Relaxed crystal structures

Na3InZrSiO4(PO4)2 (Cc), relaxed in r2SCAN:
{"group": "Cc", "cell": {"a": 15.498, "b": 9.022, "c": 9.271, "beta": 123.01}, "sites": [["Na", "4a", 0, 0.0769, 0], ["Na", "4a", 0.1402, 0.3418, 0.7685], ["Na", "4a", 0.3617, 0.1146, 1.1282], ["In", "4a", 0.4281, 0.2428, 0.8748], ["Zr", "4a", 0.2321, 0.2525, 0.2753], ["Si", "4a", 0.4739, 0.108, 0.5698], ["P", "4a", 0.19, 0.1095, 0.5904], ["P", "4a", 0.3332, 0.455, 1.0799], ["O", "4a", 0.0813, 0.3048, 1.1312], ["O", "4a", 0.0818, 0.1578, 0.5347], ["O", "4a", 0.1974, 0.0606, 1.119], ["O", "4a", 0.2136, 0.1394, 0.4516], ["O", "4a", 0.255, 0.3515, 1.0849], ["O", "4a", 0.266, 0.1902, 0.7594], ["O", "4a", 0.2694, 0.449, 0.4159], ["O", "4a", 0.3862, 0.1926, 0.3922], ["O", "4a", 0.3918, 0.4523, 0.7427], ["O", "4a", 0.411, 0.3614, 1.0661], ["O", "4a", 0.4425, 0.1183, 0.7081], ["O", "4a", 0.4846, 0.0682, 1.0519]]}

K2Mn2Si3O9 (Pc), relaxed in r2SCAN:
{"group": "Pc", "cell": {"a": 6.39, "b": 6.945, "c": 11.73, "beta": 120.4}, "sites": [["K", "2a", 0, 0.1343, 0], ["K", "2a", 0.3904, 0.1479, 0.3705], ["Mn", "2a", 0.4301, 0.34, 0.6741], ["Mn", "2a", 0.9022, 0.416, 0.4052], ["Si", "2a", 0.4327, 0.3791, 0.9453], ["Si", "2a", 0.6739, 0.0737, 0.1754], ["Si", "2a", 0.9757, 0.2748, 0.7063], ["O", "2a", 0.0498, 0.3798, 0.6103], ["O", "2a", 0.2298, 0.2187, 0.8449], ["O", "2a", 0.2946, 0.4645, 0.4851], ["O", "2a", 0.4313, 0.0426, 0.6409], ["O", "2a", 0.5576, 0.4721, 0.8686], ["O", "2a", 0.6243, 0.2484, 0.07], ["O", "2a", 0.8058, 0.3867, 0.7484], ["O", "2a", 0.8212, 0.1496, 0.3248], ["O", "2a", 0.8505, 0.0651, 0.6426]]}

Li3FeSi2O7 (P63), relaxed in r2SCAN:
{"group": "P6_3", "cell": {"a": 8.497, "c": 12.972}, "sites": [["Li", "2a", 0, 0, 0], ["Li", "2b", "1/3", "2/3", 0.2], ["Li", "2b", "1/3", "2/3", 0.6961], ["Li", "6c", 0.0235, 0.3301, 0.3687], ["Li", "6c", 0.0255, 0.3356, 0.0338], ["Fe", "2a", 0, 0, 0.2097], ["Fe", "2b", "1/3", "2/3", -0.0227], ["Fe", "2b", "1/3", "2/3", 0.4228], ["Si", "6c", 0.0256, 0.3528, 0.8124], ["Si", "6c", 0.0261, 0.3507, 0.5885], ["O", "6c", 0.0728, 0.8685, 0.0932], ["O", "6c", 0.0758, 0.8662, 0.3051], ["O", "6c", 0.1172, 0.5763, 0.3276], ["O", "6c", 0.1183, 0.5802, 0.0738], ["O", "6c", 0.1315, 0.4333, 0.7004], ["O", "6c", 0.1883, 0.43, 0.503], ["O", "6c", 0.1863, 0.43, 0.8987]]}

Li3FeSi2O7 (P21), relaxed in r2SCAN:
{"group": "P2_1", "cell": {"a": 7.888, "b": 5.061, "c": 8.044, "beta": 116.72}, "sites": [["Si", "2a", 0.6861, 0, 0.9345], ["Si", "2a", 0.8148, 0.0026, 0.6449], ["Li", "2a", 0.987, -0.0064, 0.3724], ["Fe", "2a", 0.2536, -0.0052, 0.82], ["Li", "2a", 0.407, -0.0098, 0.5134], ["Li", "2a", 0.5413, -0.0054, 0.2445], ["O", "2a", 0.8296, 0.9183, 0.8509], ["O", "2a", 0.0133, 0.882, 0.6438], ["O", "2a", 0.1854, 0.813, 0.3792], ["O", "2a", 0.3241, 0.8196, 0.045], ["O", "2a", 0.4718, 0.8952, 0.7889], ["O", "2a", 0.6307, 0.8627, 0.484], ["O", "2a", 0.7441, 0.8669, 0.1403]]}

Ca4NiCo3Si8O24 (P1), relaxed in r2SCAN:
{"group": "P1", "cell": {"a": 5.251, "b": 6.62, "c": 13.233, "alpha": 90.8, "beta": 101.34, "gamma": 101.54}, "sites": [["Ca", "1a", 0, 0, 0], ["Ca", "1a", 0.2011, 0.4054, 0.7033], ["Ca", "1a", 0.4984, 1.0003, 0.5005], ["Ca", "1a", 0.7024, 0.4047, 0.2022], ["Ni", "1a", 0.3964, 0.794, 0.8973], ["Co", "1a", 0.3044, 0.6102, 0.3048], ["Co", "1a", 0.8038, 0.6094, 0.8054], ["Co", "1a", 0.8966, 0.7952, 0.3977], ["Si", "1a", 0.0618, 0.509, 0.0411], ["Si", "1a", 0.1413, 0.8977, 0.6624], ["Si", "1a", 0.2346, 0.0824, 0.2539], ["Si", "1a", 0.4673, 0.3223, 0.9488], ["Si", "1a", 0.5593, 0.5082, 0.5417], ["Si", "1a", 0.6413, 0.8963, 0.1604], ["Si", "1a", 0.732, 0.0822, 0.7551], ["Si", "1a", 0.9664, 0.3225, 0.4487], ["O", "1a", 0.0622, 0.6749, 0.9536], ["O", "1a", 0.0845, 0.5934, 0.1564], ["O", "1a", 0.1164, 0.8132, 0.547], ["O", "1a", 0.1465, 0.7327, 0.7502], ["O", "1a", 0.2326, 0.9086, 0.3372], ["O", "1a", 0.2709, 0.3331, 0.5179], ["O", "1a", 0.2909, 0.3696, 0.0366], ["O", "1a", 0.3353, 0.0911, 0.9068], ["O", "1a", 0.3672, 0.3137, 0.2956], ["O", "1a", 0.4118, 0.0348, 0.1664], ["O", "1a", 0.4287, 0.0738, 0.6856], ["O", "1a", 0.4671, 0.4986, 0.8665], ["O", "1a", 0.557, 0.6742, 0.4545], ["O", "1a", 0.5841, 0.5915, 0.6573], ["O", "1a", 0.6165, 0.8137, 0.0447], ["O", "1a", 0.6441, 0.7307, 0.2479], ["O", "1a", 0.7273, 0.9066, 0.8377], ["O", "1a", 0.7728, 0.3344, 0.0173], ["O", "1a", 0.7895, 0.37, 0.5364], ["O", "1a", 0.8334, 0.0913, 0.4071], ["O", "1a", 0.8668, 0.3129, 0.7973], ["O", "1a", 0.9097, 0.0345, 0.6678], ["O", "1a", 0.9301, 0.0715, 0.1846], ["O", "1a", 0.9685, 0.4968, 0.3657]]}

BaLa8CoSi6O26 (P3), relaxed in r2SCAN:
{"group": "P3", "cell": {"a": 9.669, "c": 7.161}, "sites": [["Ba", "1a", 0, 0, 0.0059], ["La", "1a", 0, 0, 0.4998], ["La", "1b", "1/3", "2/3", 0.9829], ["La", "3d", 0.4221, 0.1067, 0.7454], ["La", "3d", 0.437, 0.3471, 0.2476], ["Co", "1b", "1/3", "2/3", 0.4792], ["Si", "3d", 0.0463, 0.3178, 0.2618], ["Si", "3d", 0.0729, 0.7002, 0.7296], ["O", "1c", "2/3", "1/3", 0.272], ["O", "1c", "2/3", "1/3", 0.8113], ["O", "3d", 0.047, 0.6069, 0.9306], ["O", "3d", 0.0774, 0.8514, 0.2697], ["O", "3d", 0.1551, 0.5116, 0.2686], ["O", "3d", 0.1766, 0.1819, 0.737], ["O", "3d", 0.2105, 0.4736, 0.6856], ["O", "3d", 0.3238, 0.0813, 0.4328], ["O", "3d", 0.3316, 0.0675, 0.0743], ["O", "3d", 0.44, 0.3968, 0.5837]]}

MgMn8Si10O30 (P1), relaxed in r2SCAN:
{"group": "P1", "cell": {"a": 6.654, "b": 7.443, "c": 11.924, "alpha": 106.21, "beta": 94.2, "gamma": 94.49}, "sites": [["Mg", "1a", -0.009, 0.0129, 0.0071], ["Mn", "1a", 0.1218, 0.2424, 0.2785], ["Mn", "1a", 0.147, 0.4613, 0.5687], ["Mn", "1a", 0.1833, 0.6632, 0.8535], ["Mn", "1a", 0.3099, 0.8513, 0.1566], ["Mn", "1a", 0.3761, 0.0728, 0.4737], ["Mn", "1a", 0.4473, 0.2994, 0.7547], ["Mn", "1a", 0.5156, 0.4864, 0.0359], ["Mn", "1a", 0.5892, 0.7019, 0.3349], ["Si", "1a", 0.0396, 0.415, 0.0398], ["Si", "1a", 0.114, 0.7019, 0.3836], ["Si", "1a", 0.1613, 0.9048, 0.6497], ["Si", "1a", 0.4755, 0.0506, 0.9573], ["Si", "1a", 0.5841, 0.2349, 0.2142], ["Si", "1a", 0.6308, 0.5015, 0.5586], ["Si", "1a", 0.6829, 0.7115, 0.8229], ["Si", "1a", 0.8291, 0.1643, 0.4233], ["Si", "1a", 0.8503, 0.7491, 0.1705], ["Si", "1a", 0.9469, 0.2322, 0.7755], ["O", "1a", 0.0704, 0.1455, 0.4253], ["O", "1a", 0.0759, 0.2821, 0.1225], ["O", "1a", 0.0767, 0.8341, 0.5112], ["O", "1a", 0.14, 0.4978, 0.3966], ["O", "1a", 0.141, 0.367, 0.752], ["O", "1a", 0.2032, 0.7229, 0.6923], ["O", "1a", 0.2237, 0.5674, 0.0359], ["O", "1a", 0.2768, 0.9329, 0.9828], ["O", "1a", 0.3015, 0.7974, 0.3332], ["O", "1a", 0.3572, 0.0543, 0.6525], ["O", "1a", 0.3912, 0.1318, 0.2551], ["O", "1a", 0.4329, 0.3648, 0.5686], ["O", "1a", 0.4283, 0.2333, 0.918], ["O", "1a", 0.5103, 0.5634, 0.8541], ["O", "1a", 0.5467, 0.4447, 0.2112], ["O", "1a", 0.5941, 0.6088, 0.4624], ["O", "1a", 0.6314, 0.117, 0.0799], ["O", "1a", 0.6116, 0.7748, 0.1774], ["O", "1a", 0.5949, 0.9165, 0.8596], ["O", "1a", 0.6668, 0.9993, 0.4308], ["O", "1a", 0.7059, 0.6498, 0.6843], ["O", "1a", 0.7283, 0.284, 0.7405], ["O", "1a", 0.784, 0.2203, 0.2983], ["O", "1a", 0.8176, 0.3646, 0.5267], ["O", "1a", 0.8476, 0.543, 0.0706], ["O", "1a", 0.9011, 0.7496, 0.8973], ["O", "1a", 0.913, 0.7063, 0.2958], ["O", "1a", 0.9662, 0.2488, 0.9178], ["O", "1a", 0.9982, 0.9126, 0.1497], ["O", "1a", 0.9864, 0.0151, 0.7189]]}

MgMn8Si10O30 (P1), relaxed in HSE06:
{"group": "P1", "cell": {"a": 6.716, "b": 7.427, "c": 12.006, "alpha": 106.59, "beta": 94.28, "gamma": 94.82}, "sites": [["Mg", "1a", -0.0018, 0.0042, 0.0059], ["Mn", "1a", 0.1157, 0.242, 0.2766], ["Mn", "1a", 0.143, 0.4564, 0.5664], ["Mn", "1a", 0.1857, 0.6613, 0.8495], ["Mn", "1a", 0.3091, 0.8501, 0.1591], ["Mn", "1a", 0.3697, 0.0749, 0.473], ["Mn", "1a", 0.4519, 0.2994, 0.7562], ["Mn", "1a", 0.5124, 0.481, 0.0414], ["Mn", "1a", 0.5947, 0.7061, 0.3378], ["Si", "1a", 0.0366, 0.4124, 0.0379], ["Si", "1a", 0.1191, 0.7018, 0.384], ["Si", "1a", 0.1639, 0.9081, 0.6495], ["Si", "1a", 0.4752, 0.0514, 0.9595], ["Si", "1a", 0.5794, 0.2379, 0.2209], ["Si", "1a", 0.6274, 0.5066, 0.5579], ["Si", "1a", 0.6852, 0.7098, 0.8233], ["Si", "1a", 0.8245, 0.1631, 0.4245], ["Si", "1a", 0.8526, 0.7461, 0.1733], ["Si", "1a", 0.947, 0.235, 0.7717], ["O", "1a", 0.0625, 0.1488, 0.4324], ["O", "1a", 0.0699, 0.2726, 0.1148], ["O", "1a", 0.0882, 0.8395, 0.5106], ["O", "1a", 0.1415, 0.4991, 0.3979], ["O", "1a", 0.141, 0.3682, 0.7481], ["O", "1a", 0.2018, 0.7252, 0.6905], ["O", "1a", 0.2245, 0.566, 0.0412], ["O", "1a", 0.2791, 0.9294, 0.9821], ["O", "1a", 0.3042, 0.7952, 0.3324], ["O", "1a", 0.3598, 0.0586, 0.6549], ["O", "1a", 0.389, 0.1315, 0.2586], ["O", "1a", 0.4309, 0.3686, 0.5648], ["O", "1a", 0.4299, 0.2304, 0.9161], ["O", "1a", 0.5145, 0.5598, 0.8527], ["O", "1a", 0.5479, 0.4533, 0.2251], ["O", "1a", 0.5991, 0.6217, 0.4649], ["O", "1a", 0.6188, 0.1303, 0.085], ["O", "1a", 0.6167, 0.7735, 0.1859], ["O", "1a", 0.6028, 0.9166, 0.8685], ["O", "1a", 0.6641, 0.9928, 0.4295], ["O", "1a", 0.6993, 0.6543, 0.6845], ["O", "1a", 0.7286, 0.2827, 0.7367], ["O", "1a", 0.7789, 0.2159, 0.2999], ["O", "1a", 0.808, 0.3665, 0.5248], ["O", "1a", 0.8455, 0.5396, 0.0727], ["O", "1a", 0.9038, 0.7444, 0.8943], ["O", "1a", 0.9187, 0.7064, 0.2975], ["O", "1a", 0.966, 0.2557, 0.9127], ["O", "1a", 0.9967, 0.9081, 0.1488], ["O", "1a", 0.988, 0.0174, 0.7153]]}
